Relaxed point defects in Hf35N25Al12 (C2/m)

Each is one defect in a periodic cell, named by the atoms that it adds and removes. Nearby atoms may have rearranged, and its site needn't be the most stable one. Unless it was free, the lattice is the bulk crystal's, which may come from another functional.

One Al vacancy (Al35Hf105N75), relaxed in r2SCAN:
215
Lattice="0 9.5495 0 -13.821 -4.7748 -0.0155 13.8063 14.3243 22.3924" pbc="T T T"
Hf -11.068 -3.182 -0.003
Hf -8.301 -1.594 -0.002
Hf -11.067 0 -0.003
Hf -8.301 1.594 -0.002
Hf -11.068 3.182 -0.003
Hf -8.297 4.775 -0.002
N -12.902 -3.183 1.335
N -10.147 -1.593 1.337
N -12.905 0 1.339
N -7.372 0 1.326
N -1.841 0 1.335
N -10.147 1.593 1.337
N -4.606 1.592 1.326
N -12.902 3.183 1.335
N -7.366 3.185 1.33
N -1.838 3.185 1.339
N -10.139 4.775 1.334
N -4.605 4.775 1.327
N -7.366 6.365 1.33
N -1.838 6.365 1.339
N -4.606 7.958 1.326
Hf -9.223 0 2.628
Hf -3.692 0 2.641
Hf -6.455 1.592 2.64
Hf -9.214 3.182 2.635
Hf -3.687 3.18 2.634
Hf -6.454 4.775 2.644
Hf -9.214 6.367 2.635
Hf -3.687 6.369 2.634
Hf -6.455 7.958 2.64
Hf -11.987 -1.59 2.662
Hf -11.987 1.59 2.662
Hf -0.916 1.592 2.651
Hf -11.98 4.775 2.658
Hf -0.921 4.775 2.661
Hf -0.916 7.958 2.651
N -11.09 0 3.928
N -5.536 0 3.89
N -8.288 1.602 3.892
N -2.777 1.591 3.879
N -11.069 3.186 3.925
N -5.526 3.172 3.891
N -0.008 3.183 3.931
N -8.273 4.775 3.904
N -2.77 4.775 3.885
N -11.069 6.364 3.925
N -5.526 6.377 3.891
N -0.008 6.366 3.931
N -8.288 7.947 3.892
N -2.777 7.958 3.879
N 0.011 9.55 3.915
Hf -7.385 0 5.206
Hf -10.117 1.588 5.22
Hf -10.09 4.775 5.234
Hf -4.608 4.775 5.245
Hf -10.117 7.962 5.22
Hf -1.875 9.55 5.213
Hf -4.623 1.579 5.271
Hf -7.346 3.169 5.27
Hf -1.904 3.167 5.252
Hf -7.346 6.38 5.27
Hf -1.904 6.382 5.252
Hf -4.623 7.971 5.271
Hf 0.874 4.775 5.379
Hf 0.908 7.963 5.352
Hf 0.908 11.136 5.352
Al -6.605 1.403 7.557
Al -4.677 3.216 7.565
Al -6.895 4.775 7.552
Al -2.421 4.775 7.587
Al -4.677 6.333 7.565
Al 2.174 6.308 7.569
Al -0.377 6.575 7.578
Al 4.608 7.89 7.561
Al -6.605 8.147 7.557
Al -2.776 8.169 7.582
Al -0.353 9.55 7.58
Al 2.21 9.55 7.569
Al -2.776 10.93 7.582
Al 4.608 11.209 7.561
Al -0.377 12.524 7.578
Al 2.174 12.791 7.569
Al 4.648 14.324 7.562
Hf -7.344 3.173 9.844
Hf 0.868 4.775 9.784
Hf -7.344 6.377 9.844
Hf 0.898 7.965 9.814
Hf 0.898 11.134 9.814
Hf -4.605 4.775 9.893
Hf -1.892 6.381 9.946
Hf 3.704 6.365 9.907
Hf -4.626 7.966 9.873
Hf -7.387 9.55 9.919
Hf 3.731 9.55 9.892
Hf -4.626 11.133 9.873
Hf -1.892 12.718 9.946
Hf 3.704 12.735 9.907
Hf -1.873 9.55 9.989
N 2.752 7.961 11.106
N 5.546 9.55 11.15
N 2.752 11.138 11.106
N 2.728 14.324 11.101
N -5.557 3.17 11.172
N -2.77 4.775 11.247
N -5.557 6.379 11.172
N -0.021 6.366 11.177
N -5.565 9.55 11.171
N 0.001 9.55 11.197
N -0.021 12.733 11.177
N 5.528 12.721 11.164
N 5.528 15.927 11.164
N -2.777 7.958 11.256
N -2.777 11.141 11.256
Hf 1.849 6.366 12.403
Hf 1.863 9.55 12.413
Hf 1.849 12.733 12.403
Hf -3.748 6.369 12.457
Hf 4.596 7.959 12.467
Hf -3.756 9.55 12.459
Hf 7.33 9.55 12.469
Hf 4.596 11.14 12.467
Hf -3.748 12.731 12.457
Hf 7.322 12.73 12.486
Hf 4.582 14.324 12.477
Hf 7.322 15.919 12.486
Hf -0.921 7.957 12.573
Hf -0.921 11.142 12.573
Hf -0.925 14.324 12.558
Al -4.562 4.775 14.808
Al -2.213 6.364 14.8
Al 2.556 7.947 14.784
Al -4.562 7.952 14.809
Al -2.215 9.55 14.801
Al 0.322 9.55 14.794
Al 4.757 9.55 14.801
Al -4.562 11.147 14.809
Al 6.936 11.127 14.814
Al 2.556 11.152 14.784
Al -2.213 12.735 14.8
Al 0.321 12.743 14.791
Al 4.787 12.729 14.801
Al 2.571 14.324 14.783
Al 6.945 14.324 14.818
Al 0.321 15.905 14.791
Al 4.787 15.919 14.801
Al 6.936 17.521 14.814
Hf -0.918 7.958 17.006
Hf -0.918 11.141 17.006
Hf -0.919 14.324 17.009
Hf 1.876 9.55 17.132
Hf 4.601 11.141 17.12
Hf 1.875 12.733 17.135
Hf 7.333 12.731 17.127
Hf 4.601 14.324 17.119
Hf 10.079 14.324 17.15
Hf 1.875 15.915 17.135
Hf 7.333 15.918 17.127
Hf 4.601 17.508 17.12
Hf 7.335 19.099 17.132
Hf 10.082 11.141 17.151
Hf 10.082 17.508 17.151
N -0.012 9.55 18.448
N -0.012 12.733 18.448
N -0.012 15.916 18.448
N 2.762 11.141 18.501
N 8.265 11.141 18.493
N 5.516 12.733 18.504
N 11.059 12.733 18.452
N 2.761 14.324 18.502
N 8.264 14.324 18.493
N 5.516 15.916 18.504
N 11.059 15.915 18.452
N 2.762 17.507 18.501
N 8.265 17.507 18.493
N 5.516 19.099 18.504
N 11.058 19.099 18.452
Hf 0.903 11.141 19.727
Hf 0.903 14.324 19.729
Hf 11.971 14.324 19.72
Hf 0.903 17.508 19.727
Hf 11.972 17.508 19.722
Hf 11.972 20.69 19.722
Hf 6.443 11.142 19.762
Hf 3.673 12.733 19.755
Hf 9.205 12.732 19.761
Hf 6.443 14.324 19.761
Hf 3.673 15.916 19.755
Hf 9.205 15.916 19.761
Hf 6.443 17.507 19.762
Hf 3.673 19.099 19.757
Hf 9.206 19.099 19.762
N 1.822 12.733 21.044
N 10.132 14.324 21.049
N 1.822 15.916 21.044
N 12.887 15.915 21.043
N 10.13 17.506 21.049
N 1.823 19.099 21.044
N 12.886 19.099 21.043
N 10.13 20.692 21.049
N 12.887 22.283 21.043
N 4.59 11.141 21.062
N 7.355 12.734 21.06
N 4.591 14.324 21.063
N 7.355 15.915 21.06
N 4.59 17.508 21.062
N 7.355 19.099 21.059
Hf -0.013 9.55 22.372
Hf 8.282 14.324 22.379
Hf 11.051 15.916 22.376
Hf 8.281 17.508 22.38
Hf 13.805 17.508 22.39
Hf 11.051 19.099 22.376
Hf 8.281 20.69 22.38
Hf 13.805 20.69 22.39
Hf 11.051 22.282 22.376
